Relaxed surfaces of WO3 (R3c)

Miller indices refer to the conventional cell with roughly a = 5.3 Å, c = 13.2 Å. A slab's termination, or an adsorbate's site, needn't be the most stable one. Unless it was free, the lattice is the bulk crystal's, which may come from another functional.

A (01-12) slab (36 O and 12 W atoms), relaxed in r2SCAN:
48
Lattice="7.5592 0 0 0.1241 7.5582 0 0 0 26.0758" pbc="T T F"
O 4.005 0.164 6.993
O 4.051 3.964 6.993
W 4.057 0.158 8.675
W 4.113 3.94 8.675
O 2.013 0.182 8.931
O 5.931 0.186 8.926
O 2.074 3.958 8.944
O 5.992 3.968 8.913
O 3.977 2.074 8.976
O 4.036 5.853 8.993
O 0.188 2.101 9.07
O 0.253 5.881 9.059
W 0.256 0.284 9.403
W 0.311 4.065 9.403
O 3.975 0.231 11.011
O 4.054 3.992 11.011
O 0.265 0.231 11.123
O 0.306 4.026 11.123
W 4.072 0.283 12.737
W 4.138 4.059 12.738
O 5.877 0.214 12.998
O 3.966 2.11 13.003
O 5.939 3.97 13.015
O 4.052 5.888 12.986
O 2.097 0.191 13.125
O 0.21 2.109 13.12
O 2.159 3.994 13.109
O 0.248 5.889 13.137
W 0.294 0.282 13.386
W 0.358 4.061 13.386
O 4.042 0.231 15
O 4.085 4.026 15.001
O 0.195 0.231 15.112
O 0.274 3.991 15.112
W 4.032 0.283 16.72
W 4.09 4.065 16.72
O 0.191 2.071 17.148
O 3.966 2.1 17.052
O 0.254 5.85 17.128
O 4.027 5.88 17.065
O 2.147 0.187 17.197
O 5.789 0.179 17.192
O 2.21 3.964 17.211
O 5.851 3.959 17.179
W 0.274 0.146 17.447
W 0.334 3.928 17.448
O 0.221 0.155 19.129
O 0.269 3.957 19.13

A (01-12) slab (18 O and 6 W atoms), relaxed in r2SCAN with the first 14 atoms held:
24
Lattice="5.3011 0 0 0 5.3889 0 0 0 26.4949" pbc="T T F"
O 1.187 1.659 11.149
O 1.464 4.353 11.149
W 0 0.361 11.498
W 2.651 3.055 11.498
O 3.82 1.37 11.568
O 4.132 4.064 11.568
O 0.294 0.202 13.26
O 2.357 2.896 13.26
O 4.114 1.746 14.927
O 3.838 4.44 14.927
W 0 0.448 15.277
O 1.481 1.457 15.346
W 2.651 3.142 15.277
O 1.17 4.151 15.346
O 3.615 4.476 7.164
O 0.323 2.898 8.204
W 4.303 3.908 8.621
O 3.049 2.901 9.585
O 4.944 5.372 9.614
O 4.86 0.385 17.117
O 3.017 2.843 17.109
W 3.605 1.362 18.141
O 2.279 0.357 18.512
O 4.288 1.899 19.599
